Relaxed structures: Fe(110) on KCl(110) (rock salt structure)

The metal film is strained to fit the substrate, and the learned potential PET-MAD placed it. DFT then relaxed the substrate's upper half and the film's two nearest planes, with the rest of the film rigid.

The substrate's slab alone (16 Cl and 16 K atoms), relaxed in r2SCAN+rVV10:
32
Lattice="0 6.2352 0 -17.6357 0 0 0 0 25.9965" pbc="T T F"
K -15.433 3.114 5.544
K -11.024 3.114 5.544
K -6.615 3.114 5.544
K -2.206 3.114 5.544
Cl -15.429 6.231 5.5
Cl -11.02 6.231 5.5
Cl -6.611 6.231 5.5
Cl -2.202 6.231 5.5
K -13.227 0 7.645
K -8.818 0 7.645
K -4.409 0 7.645
K 0 0 7.645
Cl -13.227 3.118 7.645
Cl -8.818 3.118 7.645
Cl -4.409 3.118 7.645
Cl 0 3.118 7.645
Cl -11.025 0.002 9.891
K -15.432 3.088 9.907
K -11.033 3.12 9.944
K -6.611 3.108 9.928
Cl -15.43 6.205 9.887
Cl -6.612 6.225 9.89
Cl -2.201 6.189 9.891
K -2.209 3.073 9.953
K -8.819 0.048 11.973
K -4.404 6.146 11.971
K -17.63 6.192 11.975
K -13.229 6.182 11.976
Cl -4.417 3.027 12.083
Cl -17.613 3.074 12.069
Cl -13.25 3.062 12.069
Cl -8.813 3.168 12.07

The substrate's slab alone (16 Cl and 16 K atoms), relaxed in r2SCAN+rVV10:
32
Lattice="0 6.2352 0 -17.6357 0 0 0 0 25.9965" pbc="T T F"
K -15.433 3.114 5.544
K -11.024 3.114 5.544
K -6.615 3.114 5.544
K -2.206 3.114 5.544
Cl -15.429 6.231 5.5
Cl -11.02 6.231 5.5
Cl -6.611 6.231 5.5
Cl -2.202 6.231 5.5
K -13.227 0 7.645
K -8.818 0 7.645
K -4.409 0 7.645
K 0 0 7.645
Cl -13.227 3.118 7.645
Cl -8.818 3.118 7.645
Cl -4.409 3.118 7.645
Cl 0 3.118 7.645
Cl -15.431 0 9.85
Cl -11.022 0 9.85
Cl -6.613 0 9.85
Cl -2.204 0 9.85
K -15.431 3.118 9.85
K -11.022 3.118 9.85
K -6.613 3.118 9.85
K -2.204 3.118 9.85
K -13.226 0 11.95
K -8.817 0 11.95
K -4.408 0 11.95
K 0.001 0 11.95
Cl -13.229 3.113 11.988
Cl -8.82 3.113 11.988
Cl -4.411 3.113 11.988
Cl -0.002 3.113 11.988

The strained film alone (76 Fe atoms), relaxed in r2SCAN+rVV10:
76
Lattice="0 6.2352 0 -17.6357 0 0 0 0 25.9965" pbc="T T F"
Fe -12.852 0.132 14.278
Fe -5.426 0.46 14.278
Fe -15.637 0.788 14.278
Fe -8.211 1.116 14.278
Fe -0.785 1.444 14.278
Fe -10.996 1.773 14.278
Fe -3.57 2.101 14.278
Fe -13.78 2.429 14.278
Fe -6.355 2.757 14.278
Fe -16.565 3.085 14.278
Fe -9.139 3.413 14.278
Fe -1.714 3.742 14.278
Fe -11.924 4.07 14.278
Fe -4.498 4.398 14.278
Fe -14.708 4.726 14.278
Fe -7.283 5.054 14.278
Fe -17.493 5.382 14.278
Fe -10.067 5.711 14.278
Fe -2.642 6.039 14.278
Fe -4.034 0.133 16.266
Fe -14.244 0.461 16.266
Fe -6.819 0.789 16.266
Fe -17.029 1.117 16.266
Fe -9.603 1.446 16.266
Fe -2.178 1.774 16.266
Fe -12.388 2.102 16.266
Fe -4.962 2.43 16.266
Fe -15.172 2.758 16.266
Fe -7.747 3.086 16.266
Fe -0.321 3.415 16.266
Fe -10.531 3.743 16.266
Fe -3.106 4.071 16.266
Fe -13.316 4.399 16.266
Fe -5.89 4.727 16.266
Fe -16.101 5.055 16.266
Fe -8.675 5.384 16.266
Fe -1.25 5.712 16.266
Fe -11.46 6.04 16.266
Fe -12.848 0.148 18.281
Fe -5.423 0.477 18.281
Fe -15.633 0.805 18.281
Fe -8.207 1.133 18.281
Fe -0.782 1.461 18.281
Fe -10.992 1.789 18.281
Fe -3.566 2.117 18.281
Fe -13.777 2.446 18.281
Fe -6.351 2.774 18.281
Fe -16.561 3.102 18.281
Fe -9.136 3.43 18.281
Fe -1.71 3.758 18.281
Fe -11.92 4.086 18.281
Fe -4.495 4.415 18.281
Fe -14.705 4.743 18.281
Fe -7.279 5.071 18.281
Fe -17.489 5.399 18.281
Fe -10.064 5.727 18.281
Fe -2.638 6.055 18.281
Fe -4.031 0.148 20.3
Fe -14.241 0.477 20.3
Fe -6.815 0.805 20.3
Fe -17.025 1.133 20.3
Fe -9.6 1.461 20.3
Fe -2.174 1.789 20.3
Fe -12.384 2.117 20.3
Fe -4.959 2.446 20.3
Fe -15.169 2.774 20.3
Fe -7.743 3.102 20.3
Fe -0.318 3.43 20.3
Fe -10.528 3.758 20.3
Fe -3.102 4.086 20.3
Fe -13.313 4.415 20.3
Fe -5.887 4.743 20.3
Fe -16.097 5.071 20.3
Fe -8.672 5.399 20.3
Fe -1.246 5.727 20.3
Fe -11.456 6.055 20.3
